Relaxed structures from a DFT study of the Si vacancy at the C core of the basal 90° Shockley partial in SiC (P63mc)

They can include metastable forms and reference structures, such as a clean host or a free molecule. Learned potentials proposed many of the starting structures, and made any amorphous part.

The defect in the dipole's cell (C448Si447, charge +2), relaxed in r2SCAN:
895
Lattice="19.5304 -20.1947 -1.4829 17.7455 20.1947 1.5496 0 0 12.3107" pbc="T T T"
Si 5.347 -2.225 -0.075
C 19.084 -17.972 -0.02
Si 20.879 -17.344 -0.016
C 20.969 -15.452 0.005
C 15.68 -15.425 -0.008
Si 17.454 -14.801 0
Si 22.759 -14.824 0.014
C 17.494 -12.909 0.017
C 22.806 -12.922 0.034
Si 15.733 -12.275 0.014
Si 21.034 -12.287 0.028
C 10.429 -10.398 0.018
C 15.736 -10.397 0.028
C 21.051 -10.394 0.041
Si 13.965 -9.776 0.026
Si 19.273 -9.764 0.038
C 8.655 -7.921 0.003
C 13.949 -7.898 0.038
Si 10.428 -7.33 0.028
Si 15.71 -7.271 0.044
C 10.431 -5.474 0.04
C 31.812 -5.33 0.031
Si 6.964 -4.784 -0.018
Si 12.169 -4.823 0.046
Si 28.182 -4.589 0.036
C 7.062 -2.872 -0.044
C 33.731 -2.82 0.001
C 28.171 -2.609 0.002
Si 10.454 -2.256 -0.007
Si 31.965 -2.159 -0.016
Si 26.38 -12.325 0.055
C 26.398 -10.408 0.057
Si 24.618 -9.755 0.053
C 19.257 -7.868 0.051
C 24.619 -7.837 0.063
C 29.973 -7.843 0.054
Si 21.028 -7.236 0.059
Si 26.402 -7.19 0.066
C 15.671 -5.394 0.06
C 20.98 -5.343 0.076
C 26.388 -5.265 0.077
Si 17.417 -4.741 0.071
Si 22.747 -4.699 0.086
C 12.154 -2.955 0.067
C 17.32 -2.849 0.089
C 22.635 -2.802 0.112
Si 15.535 -2.246 0.087
Si 20.81 -2.192 0.103
Si 26.232 -2.082 0.122
C 15.341 -0.359 0.099
C 20.592 -0.307 0.121
Si 13.528 0.232 0.101
Si 18.788 0.316 0.107
Si 24.047 0.373 0.178
C 25.839 -0.223 0.284
C 29.615 -0.202 1.307
C 2.902 -0.314 1.43
C 8.302 -0.287 1.423
Si 4.711 0.308 1.397
Si 31.402 0.386 1.43
Si 18.23 -17.334 1.521
C 18.316 -15.444 1.538
Si 14.826 -14.773 1.532
Si 20.098 -14.812 1.546
Si 13.088 -12.263 1.549
Si 7.785 -7.301 1.534
C 7.815 -5.424 1.519
C 4.438 -2.857 1.464
C 30.995 -2.768 1.534
Si 7.929 -2.259 1.503
Si 2.704 -2.21 1.466
Si 34.661 -2.192 1.535
Si 29.208 -2.063 1.501
C 34.858 -0.296 1.505
Si 36.665 0.332 1.517
C 4.894 2.191 1.462
C 31.577 2.274 1.504
Si 6.714 2.788 1.479
Si 33.351 2.883 1.519
Si 28.161 3.033 1.521
C 6.79 4.68 1.516
C 28.174 4.878 1.54
Si 29.944 5.461 1.539
Si 10.427 10.417 1.547
C 15.8 12.298 1.534
C 21.112 12.301 1.538
Si 17.585 12.927 1.532
Si 22.886 12.917 1.538
Si 12.242 12.958 1.531
C 17.645 14.821 1.513
C 22.934 14.804 1.52
Si 14.098 15.474 1.509
Si 19.436 15.454 1.509
C 19.552 17.352 1.484
Si 17.804 17.993 1.482
C 23.636 -15.468 1.554
C 14.851 -12.892 1.55
C 20.144 -12.915 1.564
C 25.477 -12.946 1.589
Si 18.378 -12.284 1.56
Si 23.702 -12.295 1.578
C 13.086 -10.397 1.561
C 18.389 -10.397 1.573
C 23.723 -10.392 1.588
Si 11.314 -9.788 1.559
Si 16.616 -9.769 1.571
Si 21.941 -9.758 1.584
Si 27.29 -9.761 1.599
C 11.307 -7.923 1.565
C 16.597 -7.882 1.585
C 21.932 -7.854 1.597
C 27.298 -7.831 1.602
Si 13.064 -7.291 1.578
Si 18.361 -7.25 1.593
Si 23.711 -7.217 1.604
Si 29.081 -7.188 1.591
C 13.038 -5.416 1.596
C 18.312 -5.363 1.61
C 23.673 -5.315 1.62
C 29.094 -5.249 1.577
Si 9.575 -4.808 1.551
Si 14.789 -4.782 1.603
Si 20.069 -4.72 1.619
Si 25.451 -4.656 1.624
Si 30.924 -4.674 1.566
C 9.625 -2.898 1.553
C 14.719 -2.906 1.625
C 19.956 -2.826 1.641
Si 12.949 -2.33 1.618
Si 18.151 -2.212 1.636
C 15.94 2.181 1.635
C 21.252 2.23 1.634
C 26.426 2.398 1.626
Si 17.705 2.828 1.627
Si 22.985 2.886 1.632
C 12.179 4.556 1.606
C 17.61 4.715 1.604
C 22.921 4.769 1.605
Si 8.602 5.26 1.567
Si 13.997 5.272 1.6
Si 19.376 5.365 1.601
Si 24.661 5.446 1.59
C 8.626 7.192 1.561
C 13.971 7.192 1.578
C 19.336 7.257 1.58
C 24.643 7.315 1.575
C 29.95 7.329 1.557
Si 12.19 7.83 1.57
Si 17.553 7.872 1.576
Si 22.869 7.91 1.577
Si 28.178 7.938 1.56
C 12.201 9.749 1.553
C 17.549 9.764 1.558
C 22.861 9.785 1.563
Si 15.773 10.393 1.552
Si 21.093 10.41 1.557
Si 26.4 10.405 1.563
C 25.36 -2.751 1.658
Si 23.497 -2.162 1.656
C 12.887 -0.497 1.651
C 17.945 -0.325 1.651
C 23.226 -0.28 1.704
Si 16.133 0.29 1.653
Si 21.425 0.339 1.665
C 10.123 1.686 1.694
Si 12.298 2.624 1.654
Si 26.614 0.553 1.846
C 9.502 0.322 2.083
Si 28.814 0.558 2.784
C 5.484 -0.347 2.949
Si 7.231 0.282 2.941
Si 6.947 -4.811 3.042
C 7.023 -2.931 3
Si 5.312 -2.249 3.002
C 32.199 -0.268 2.997
Si 2.045 0.323 2.984
Si 34.018 0.349 3.039
C 2.212 2.213 3.005
C 29.002 2.396 3.04
Si 4.016 2.834 3.012
Si 30.761 2.951 3.044
Si 22.075 15.44 3.049
Si 16.777 15.46 3.048
C 16.888 17.36 3.026
C 19.083 -17.973 3.059
Si 20.878 -17.345 3.067
C 20.968 -15.452 3.084
C 15.677 -15.424 3.07
Si 17.453 -14.801 3.078
Si 22.758 -14.823 3.096
C 17.493 -12.909 3.095
C 22.806 -12.921 3.113
Si 15.732 -12.275 3.092
Si 21.034 -12.287 3.107
Si 26.379 -12.322 3.135
C 10.428 -10.397 3.093
C 15.735 -10.397 3.106
C 21.051 -10.393 3.119
C 26.397 -10.406 3.135
Si 13.964 -9.774 3.103
Si 19.273 -9.764 3.116
Si 24.617 -9.754 3.131
C 8.655 -7.917 3.077
C 13.948 -7.896 3.115
C 19.257 -7.868 3.13
C 24.618 -7.837 3.14
C 29.972 -7.842 3.131
Si 10.422 -7.313 3.092
Si 15.708 -7.267 3.127
Si 21.029 -7.235 3.138
Si 26.401 -7.19 3.143
C 10.414 -5.444 3.097
C 15.664 -5.388 3.147
C 31.811 -5.327 3.109
Si 12.149 -4.795 3.131
Si 28.181 -4.595 3.112
C 33.726 -2.816 3.08
C 28.168 -2.615 3.077
Si 31.956 -2.162 3.062
C 7.544 2.146 3.066
C 34.188 2.237 3.06
C 9.496 4.577 3.119
C 14.921 4.68 3.143
C 20.275 4.739 3.144
C 25.545 4.842 3.132
C 30.804 4.821 3.074
Si 11.295 5.247 3.136
Si 5.905 5.34 3.058
Si 16.702 5.34 3.137
Si 22.029 5.391 3.139
Si 27.299 5.48 3.089
C 11.298 7.177 3.11
C 16.663 7.237 3.117
C 21.996 7.277 3.118
C 27.294 7.339 3.098
Si 9.522 7.841 3.098
Si 14.874 7.848 3.111
Si 20.218 7.889 3.115
Si 25.52 7.932 3.109
C 9.534 9.766 3.087
C 14.877 9.751 3.091
C 20.21 9.774 3.097
C 25.515 9.795 3.102
Si 13.1 10.396 3.088
Si 18.438 10.402 3.092
Si 23.745 10.412 3.097
C 13.125 12.312 3.072
C 18.461 12.299 3.073
C 23.757 12.294 3.08
Si 14.919 12.932 3.069
Si 20.239 12.926 3.072
C 14.974 14.832 3.051
C 20.295 14.816 3.053
C 20.981 -5.343 3.155
C 26.388 -5.266 3.154
Si 17.411 -4.738 3.152
Si 22.748 -4.699 3.164
C 12.094 -2.898 3.157
C 17.302 -2.844 3.173
C 22.638 -2.801 3.193
Si 10.34 -2.298 3.151
Si 15.509 -2.238 3.173
Si 20.81 -2.191 3.183
Si 26.234 -2.095 3.196
C 15.274 -0.353 3.199
C 20.595 -0.306 3.203
Si 13.418 0.243 3.237
Si 18.786 0.318 3.189
Si 24.04 0.378 3.249
C 13.225 2.123 3.196
C 18.61 2.21 3.169
C 23.869 2.266 3.179
Si 9.419 2.654 3.21
Si 15.017 2.792 3.167
Si 20.36 2.853 3.168
Si 25.566 2.985 3.156
C 25.846 -0.225 3.348
C 9.689 -0.404 3.451
C 8.196 -0.527 4.249
C 29.526 -0.197 4.399
C 4.431 -2.868 4.549
Si 7.875 -2.363 4.542
C 2.881 -0.316 4.529
Si 4.675 0.308 4.518
Si 31.395 0.402 4.521
C 17.986 19.889 4.538
Si 18.23 -17.333 4.599
C 23.635 -15.465 4.636
C 18.315 -15.443 4.615
Si 14.826 -14.772 4.611
Si 20.097 -14.812 4.624
C 14.849 -12.892 4.628
C 20.144 -12.914 4.641
Si 13.087 -12.262 4.626
Si 18.377 -12.284 4.637
C 13.084 -10.396 4.637
Si 11.312 -9.785 4.631
Si 16.615 -9.768 4.649
C 11.301 -7.917 4.632
Si 7.776 -7.317 4.612
Si 13.059 -7.287 4.65
C 7.795 -5.45 4.594
Si 9.559 -4.859 4.644
Si 30.922 -4.673 4.644
C 30.986 -2.761 4.613
Si 2.698 -2.213 4.551
Si 34.661 -2.192 4.613
Si 29.189 -2.08 4.586
C 34.861 -0.296 4.58
Si 36.666 0.331 4.596
C 4.876 2.195 4.56
C 31.567 2.28 4.585
Si 6.693 2.807 4.592
Si 33.351 2.885 4.599
Si 28.169 3.027 4.596
C 6.785 4.695 4.608
C 28.174 4.871 4.619
Si 29.944 5.46 4.617
C 8.627 7.2 4.638
C 29.949 7.327 4.635
Si 12.196 7.839 4.647
Si 28.178 7.939 4.637
C 12.201 9.755 4.629
C 17.549 9.765 4.633
C 22.861 9.785 4.637
Si 10.427 10.419 4.624
Si 15.773 10.394 4.628
Si 21.091 10.407 4.633
Si 26.4 10.408 4.637
C 15.799 12.299 4.61
C 21.108 12.296 4.614
Si 17.584 12.927 4.608
Si 22.88 12.909 4.615
Si 12.241 12.959 4.609
C 17.644 14.821 4.59
C 22.922 14.79 4.594
Si 14.097 15.475 4.586
Si 19.434 15.453 4.587
C 19.549 17.352 4.562
Si 17.801 17.992 4.561
C 25.477 -12.941 4.672
Si 23.702 -12.293 4.658
C 18.388 -10.397 4.651
C 23.723 -10.391 4.666
Si 21.941 -9.757 4.662
Si 27.289 -9.759 4.677
C 16.597 -7.881 4.663
C 21.933 -7.854 4.674
C 27.297 -7.83 4.68
Si 18.361 -7.249 4.67
Si 23.711 -7.216 4.681
Si 29.081 -7.188 4.669
C 13.026 -5.411 4.667
C 18.31 -5.361 4.688
C 23.675 -5.314 4.698
C 29.094 -5.25 4.655
Si 14.766 -4.757 4.681
Si 20.068 -4.719 4.696
Si 25.454 -4.657 4.703
C 9.578 -3.002 4.676
C 14.662 -2.863 4.705
C 19.953 -2.824 4.718
C 25.369 -2.749 4.739
Si 12.875 -2.265 4.718
Si 18.145 -2.208 4.712
Si 23.503 -2.163 4.735
C 17.935 -0.322 4.725
Si 16.118 0.297 4.732
Si 21.434 0.341 4.744
C 10.476 2.109 4.736
C 15.935 2.188 4.709
C 21.257 2.231 4.712
C 26.434 2.389 4.704
Si 12.285 2.762 4.721
Si 17.702 2.831 4.702
Si 22.989 2.888 4.711
C 12.225 4.653 4.681
C 17.61 4.719 4.68
C 22.922 4.769 4.682
Si 8.601 5.271 4.658
Si 14.012 5.315 4.678
Si 19.376 5.366 4.677
Si 24.662 5.445 4.669
C 13.985 7.219 4.656
C 19.337 7.258 4.657
C 24.644 7.315 4.651
Si 17.553 7.873 4.653
Si 22.869 7.91 4.653
C 12.528 -0.388 4.783
C 23.247 -0.278 4.786
Si 10.657 0.233 4.909
Si 26.559 0.561 4.886
Si 7.448 0.231 5.891
C 5.589 -0.347 5.999
Si 28.898 0.569 5.954
C 19.082 -17.972 6.138
Si 20.875 -17.343 6.146
C 15.679 -15.424 6.147
Si 6.939 -4.835 6.127
C 7.012 -2.963 6.086
Si 5.326 -2.244 6.077
Si 31.96 -2.16 6.14
C 32.212 -0.266 6.065
Si 2.041 0.324 6.075
Si 34.024 0.348 6.112
C 7.65 2.122 6.088
C 2.208 2.214 6.091
C 34.188 2.237 6.136
C 28.993 2.396 6.131
Si 4.013 2.837 6.099
Si 30.766 2.954 6.134
Si 5.906 5.346 6.144
C 13.125 12.314 6.15
Si 14.919 12.933 6.146
Si 20.236 12.922 6.15
C 14.974 14.833 6.128
C 20.291 14.812 6.13
Si 22.071 15.43 6.129
Si 16.777 15.459 6.126
C 16.888 17.36 6.105
C 20.966 -15.45 6.163
Si 17.454 -14.8 6.156
Si 22.757 -14.821 6.174
C 17.493 -12.909 6.172
C 22.805 -12.92 6.191
Si 15.732 -12.274 6.17
Si 21.034 -12.286 6.184
Si 26.382 -12.318 6.215
C 10.429 -10.397 6.169
C 15.734 -10.397 6.182
C 21.051 -10.392 6.197
C 26.398 -10.403 6.214
Si 13.963 -9.774 6.178
Si 19.273 -9.763 6.193
Si 24.618 -9.753 6.209
C 8.651 -7.928 6.155
C 13.945 -7.895 6.187
C 19.258 -7.868 6.206
C 24.619 -7.837 6.218
C 29.972 -7.841 6.21
Si 10.422 -7.333 6.173
Si 15.704 -7.262 6.199
Si 21.029 -7.235 6.215
Si 26.402 -7.19 6.222
C 10.417 -5.479 6.183
C 15.657 -5.379 6.216
C 20.982 -5.343 6.231
C 26.39 -5.266 6.233
C 31.812 -5.327 6.186
Si 12.151 -4.812 6.213
Si 17.406 -4.734 6.226
Si 22.749 -4.699 6.241
Si 28.185 -4.6 6.194
C 17.293 -2.84 6.245
C 33.728 -2.817 6.157
C 28.178 -2.624 6.162
Si 15.497 -2.228 6.246
C 18.611 2.212 6.243
Si 9.519 2.698 6.249
Si 15.016 2.807 6.245
Si 20.36 2.855 6.244
C 9.512 4.62 6.212
C 14.93 4.696 6.219
C 20.276 4.74 6.22
C 25.548 4.839 6.208
C 30.801 4.82 6.154
Si 11.31 5.283 6.216
Si 16.705 5.346 6.216
Si 22.029 5.391 6.216
Si 27.3 5.48 6.168
C 11.304 7.202 6.191
C 16.667 7.243 6.195
C 21.996 7.277 6.195
C 27.294 7.339 6.174
Si 9.524 7.848 6.18
Si 14.88 7.86 6.191
Si 20.218 7.888 6.192
Si 25.52 7.931 6.185
C 9.533 9.771 6.165
C 14.879 9.759 6.171
C 20.209 9.772 6.174
C 25.514 9.793 6.177
Si 13.101 10.399 6.166
Si 18.437 10.401 6.17
Si 23.742 10.406 6.174
C 18.459 12.298 6.15
C 23.749 12.283 6.157
C 12.094 -2.93 6.25
C 22.639 -2.801 6.267
Si 10.335 -2.382 6.274
Si 20.812 -2.192 6.257
Si 26.257 -2.1 6.278
C 15.253 -0.343 6.266
C 20.599 -0.305 6.274
Si 13.415 0.267 6.303
Si 18.789 0.32 6.259
Si 24.068 0.389 6.329
C 13.233 2.158 6.258
C 23.876 2.269 6.257
Si 25.574 2.983 6.255
C 25.938 -0.217 6.438
C 9.897 -0.553 6.569
C 8.311 -0.542 7.288
C 29.615 -0.203 7.486
C 4.44 -2.865 7.627
Si 7.901 -2.375 7.604
Si 2.71 -2.211 7.628
C 2.92 -0.315 7.599
Si 4.745 0.301 7.569
Si 31.418 0.39 7.603
C 4.914 2.19 7.621
Si 6.753 2.776 7.635
C 19.549 17.35 7.645
Si 17.802 17.992 7.642
C 17.983 19.889 7.622
Si 18.229 -17.332 7.677
C 23.639 -15.469 7.708
C 18.315 -15.442 7.693
Si 14.827 -14.772 7.69
Si 20.096 -14.81 7.702
C 14.852 -12.891 7.706
C 20.143 -12.913 7.719
C 25.479 -12.947 7.745
Si 13.089 -12.263 7.704
Si 18.377 -12.283 7.715
Si 23.704 -12.295 7.734
C 13.086 -10.398 7.715
C 18.388 -10.396 7.728
C 23.724 -10.392 7.744
Si 11.313 -9.791 7.711
Si 16.614 -9.767 7.724
Si 21.942 -9.757 7.739
C 11.304 -7.928 7.714
C 16.595 -7.88 7.735
Si 7.769 -7.332 7.692
Si 13.062 -7.296 7.728
Si 18.36 -7.248 7.745
Si 29.082 -7.188 7.749
C 7.786 -5.475 7.677
C 13.033 -5.425 7.745
C 29.096 -5.25 7.735
Si 9.552 -4.907 7.731
Si 30.926 -4.675 7.724
C 30.997 -2.768 7.693
Si 34.663 -2.192 7.692
Si 29.211 -2.074 7.666
C 34.863 -0.296 7.657
Si 36.667 0.331 7.677
C 31.575 2.276 7.663
Si 33.353 2.885 7.678
Si 28.16 3.037 7.699
C 6.802 4.678 7.676
C 28.175 4.878 7.698
Si 8.613 5.274 7.739
Si 24.663 5.444 7.747
Si 29.944 5.462 7.7
C 8.629 7.204 7.723
C 13.987 7.224 7.733
C 19.338 7.259 7.735
C 24.644 7.314 7.728
C 29.95 7.329 7.713
Si 12.199 7.846 7.729
Si 17.555 7.875 7.732
Si 22.869 7.907 7.73
Si 28.178 7.938 7.714
C 12.203 9.76 7.71
C 17.549 9.766 7.713
C 22.859 9.78 7.715
Si 10.427 10.42 7.704
Si 15.773 10.397 7.708
Si 21.089 10.404 7.711
Si 26.398 10.401 7.716
C 15.799 12.3 7.689
C 21.103 12.291 7.692
Si 17.584 12.926 7.687
Si 22.874 12.9 7.693
Si 12.241 12.959 7.687
C 17.644 14.821 7.669
C 22.914 14.777 7.673
Si 14.098 15.475 7.665
Si 19.434 15.452 7.667
Si 27.291 -9.759 7.756
C 21.934 -7.854 7.752
C 27.298 -7.83 7.758
Si 23.712 -7.216 7.759
C 18.311 -5.361 7.76
C 23.676 -5.314 7.775
Si 14.77 -4.76 7.758
Si 20.068 -4.719 7.771
Si 25.455 -4.655 7.781
C 9.569 -3.079 7.773
C 14.674 -2.868 7.782
C 19.955 -2.825 7.79
C 25.37 -2.747 7.811
Si 12.892 -2.27 7.795
Si 18.15 -2.208 7.782
Si 23.507 -2.164 7.808
C 17.944 -0.322 7.791
Si 16.13 0.3 7.791
Si 21.44 0.342 7.813
C 10.504 2.077 7.817
C 15.94 2.192 7.783
C 21.256 2.231 7.786
C 26.431 2.396 7.796
Si 12.302 2.758 7.798
Si 17.704 2.834 7.778
Si 22.989 2.886 7.794
C 12.231 4.656 7.759
C 17.613 4.721 7.758
C 22.922 4.769 7.759
Si 14.016 5.319 7.754
Si 19.378 5.367 7.756
C 12.593 -0.388 7.87
C 23.259 -0.279 7.852
Si 10.722 0.185 8.019
Si 26.641 0.558 8.053
Si 7.509 0.219 8.963
Si 28.838 0.557 8.994
C 5.634 -0.349 9.076
C 32.23 -0.269 9.147
Si 2.066 0.323 9.145
C 19.086 -17.971 9.213
Si 20.88 -17.342 9.217
C 20.968 -15.45 9.237
C 15.68 -15.424 9.225
Si 17.454 -14.8 9.234
Si 22.759 -14.824 9.246
Si 15.733 -12.275 9.248
C 10.429 -10.398 9.25
C 8.65 -7.928 9.238
Si 6.948 -4.825 9.205
C 7.033 -2.947 9.167
C 33.732 -2.82 9.235
C 28.174 -2.609 9.237
Si 5.344 -2.24 9.153
Si 31.966 -2.16 9.22
Si 34.028 0.347 9.192
C 7.669 2.107 9.16
C 2.219 2.214 9.161
C 34.191 2.237 9.215
C 29.007 2.402 9.207
Si 4.028 2.831 9.161
Si 30.765 2.952 9.212
C 30.806 4.822 9.232
Si 5.912 5.337 9.21
Si 27.297 5.482 9.248
C 9.534 9.77 9.245
Si 13.101 10.398 9.247
Si 18.437 10.401 9.249
C 13.125 12.314 9.229
C 18.459 12.298 9.229
C 23.743 12.275 9.236
Si 14.919 12.932 9.226
Si 20.236 12.922 9.228
C 14.975 14.832 9.207
C 20.293 14.812 9.209
Si 22.074 15.432 9.207
Si 16.778 15.459 9.205
C 16.89 17.359 9.185
C 17.493 -12.909 9.25
C 22.806 -12.921 9.267
Si 21.034 -12.287 9.261
Si 26.383 -12.326 9.29
C 15.736 -10.398 9.26
C 21.051 -10.393 9.274
C 26.399 -10.408 9.291
Si 13.965 -9.777 9.257
Si 19.273 -9.763 9.27
Si 24.619 -9.755 9.286
C 13.948 -7.901 9.266
C 19.257 -7.868 9.283
C 24.619 -7.837 9.296
C 29.974 -7.842 9.288
Si 10.426 -7.343 9.257
Si 15.707 -7.267 9.275
Si 21.029 -7.235 9.292
Si 26.402 -7.189 9.299
C 10.424 -5.494 9.271
C 15.666 -5.386 9.29
C 20.981 -5.343 9.307
C 26.389 -5.264 9.31
C 31.813 -5.329 9.265
Si 12.159 -4.826 9.287
Si 17.413 -4.737 9.301
Si 22.749 -4.698 9.318
Si 28.184 -4.591 9.271
C 12.112 -2.945 9.322
C 17.312 -2.845 9.318
C 22.64 -2.801 9.341
Si 10.345 -2.419 9.328
Si 15.524 -2.232 9.314
Si 20.814 -2.192 9.331
C 15.307 -0.347 9.332
C 20.604 -0.306 9.345
Si 18.795 0.319 9.329
C 13.249 2.148 9.34
C 18.61 2.211 9.32
C 23.868 2.264 9.337
Si 9.538 2.65 9.326
Si 15.022 2.806 9.322
Si 20.36 2.853 9.322
Si 25.565 2.984 9.331
C 9.522 4.592 9.296
C 14.932 4.695 9.297
C 20.276 4.739 9.299
C 25.543 4.843 9.288
Si 11.312 5.269 9.294
Si 16.706 5.346 9.294
Si 22.029 5.39 9.295
C 11.304 7.194 9.27
C 16.668 7.243 9.274
C 21.997 7.276 9.274
C 27.294 7.341 9.252
Si 9.526 7.845 9.261
Si 14.879 7.857 9.27
Si 20.218 7.888 9.272
Si 25.519 7.93 9.264
C 14.879 9.757 9.252
C 20.209 9.772 9.254
C 25.513 9.791 9.257
Si 23.739 10.401 9.253
Si 26.235 -2.082 9.359
Si 13.491 0.261 9.356
Si 24.058 0.374 9.418
C 25.85 -0.223 9.525
C 9.952 -0.586 9.637
C 8.379 -0.525 10.403
C 29.621 -0.199 10.55
Si 4.774 0.301 10.644
C 4.453 -2.857 10.706
Si 7.932 -2.35 10.686
Si 2.718 -2.209 10.705
Si 29.211 -2.06 10.739
C 2.938 -0.314 10.678
C 34.868 -0.296 10.734
Si 36.67 0.332 10.749
Si 31.409 0.385 10.672
C 4.911 2.189 10.69
C 31.579 2.274 10.74
Si 6.736 2.777 10.69
C 6.799 4.675 10.745
C 17.646 14.821 10.747
Si 14.099 15.474 10.743
Si 19.438 15.453 10.745
C 19.556 17.352 10.722
Si 17.808 17.993 10.719
C 17.998 19.89 10.697
Si 18.231 -17.333 10.753
C 23.638 -15.469 10.783
C 18.317 -15.443 10.77
Si 14.827 -14.773 10.766
Si 20.098 -14.811 10.778
C 14.852 -12.892 10.783
C 20.145 -12.914 10.796
C 25.477 -12.95 10.821
Si 13.089 -12.263 10.782
Si 18.378 -12.284 10.793
Si 23.703 -12.296 10.81
C 13.087 -10.398 10.794
C 18.389 -10.397 10.806
C 23.723 -10.393 10.821
Si 11.314 -9.792 10.792
Si 16.616 -9.769 10.802
Si 21.941 -9.758 10.817
Si 27.291 -9.762 10.832
C 11.307 -7.928 10.799
C 16.597 -7.883 10.813
C 21.933 -7.854 10.829
C 27.298 -7.831 10.835
Si 7.772 -7.317 10.772
Si 13.066 -7.3 10.807
Si 18.361 -7.25 10.823
Si 23.711 -7.216 10.837
Si 29.081 -7.187 10.825
C 7.793 -5.45 10.762
C 13.044 -5.431 10.82
C 18.313 -5.363 10.838
C 29.095 -5.248 10.812
Si 9.566 -4.893 10.814
Si 14.785 -4.774 10.833
Si 20.07 -4.72 10.849
Si 30.925 -4.673 10.801
C 30.997 -2.768 10.769
Si 34.665 -2.192 10.768
Si 33.352 2.884 10.755
Si 28.162 3.032 10.765
C 12.222 4.623 10.838
C 17.612 4.718 10.837
C 22.92 4.768 10.838
C 28.174 4.878 10.775
Si 8.613 5.254 10.811
Si 14.008 5.301 10.831
Si 19.377 5.365 10.834
Si 24.66 5.446 10.825
Si 29.944 5.461 10.775
C 8.63 7.191 10.8
C 13.983 7.211 10.81
C 19.338 7.258 10.814
C 24.643 7.316 10.807
C 29.95 7.329 10.79
Si 12.196 7.835 10.808
Si 17.554 7.873 10.811
Si 22.868 7.908 10.81
Si 28.179 7.938 10.793
C 12.202 9.753 10.789
C 17.549 9.765 10.792
C 22.859 9.78 10.796
Si 10.428 10.418 10.782
Si 15.773 10.393 10.788
Si 21.09 10.406 10.79
Si 26.398 10.401 10.796
C 15.8 12.298 10.768
C 21.105 12.294 10.771
Si 17.585 12.926 10.766
Si 22.877 12.904 10.771
Si 12.242 12.958 10.766
C 22.92 14.784 10.752
C 23.674 -5.315 10.853
Si 25.452 -4.654 10.859
C 9.592 -3.066 10.853
C 14.717 -2.888 10.851
C 19.961 -2.826 10.868
C 25.361 -2.75 10.892
Si 12.955 -2.3 10.851
Si 18.158 -2.211 10.86
Si 23.498 -2.16 10.889
C 12.722 -0.426 10.896
C 17.961 -0.325 10.869
C 23.228 -0.28 10.937
Si 16.156 0.294 10.864
Si 21.429 0.339 10.896
C 10.513 1.968 10.947
C 15.941 2.185 10.865
C 21.251 2.23 10.866
C 26.428 2.395 10.867
Si 12.293 2.714 10.881
Si 17.705 2.831 10.859
Si 22.985 2.884 10.869
Si 10.881 -0.016 11.097
Si 26.624 0.55 11.108
Si 28.828 0.551 12.045
Si 7.55 0.265 12.091
C 5.659 -0.339 12.176
C 32.23 -0.269 12.222
Si 2.052 0.324 12.211
C 7.615 2.136 12.223
C 2.216 2.215 12.234
Si 4.024 2.833 12.232
Si 34.026 0.347 12.267
C 34.193 2.237 12.292
C 29.003 2.398 12.279
Si 30.762 2.949 12.283
C 30.805 4.821 12.308
Si 5.909 5.334 12.283
Si 27.296 5.482 12.323
C 11.3 7.172 12.348
C 27.293 7.341 12.33
Si 9.524 7.838 12.335
Si 14.873 7.845 12.348
Si 25.519 7.931 12.343
C 14.877 9.749 12.33
C 9.535 9.765 12.321
C 20.21 9.774 12.333
C 25.513 9.793 12.337
Si 13.101 10.395 12.324
Si 18.438 10.402 12.327
Si 23.741 10.406 12.331
C 13.126 12.311 12.307
C 18.462 12.299 12.308
C 23.748 12.283 12.314
Si 14.919 12.932 12.303
Si 20.239 12.926 12.306
C 14.975 14.831 12.285
C 20.299 14.816 12.288
Si 22.081 15.44 12.285
Si 16.778 15.459 12.282
C 16.891 17.358 12.26
C 13.239 2.108 12.42
C 18.609 2.208 12.401
C 23.866 2.264 12.413
Si 9.461 2.592 12.383
Si 15.024 2.793 12.406
Si 20.358 2.852 12.4
Si 25.564 2.983 12.398
C 9.509 4.555 12.375
C 14.923 4.679 12.376
C 20.275 4.738 12.377
C 25.542 4.843 12.364
Si 11.294 5.235 12.366
Si 16.703 5.339 12.373
Si 22.028 5.391 12.373
C 16.663 7.237 12.352
C 21.996 7.277 12.353
Si 20.218 7.889 12.35
C 17.989 19.89 13.77
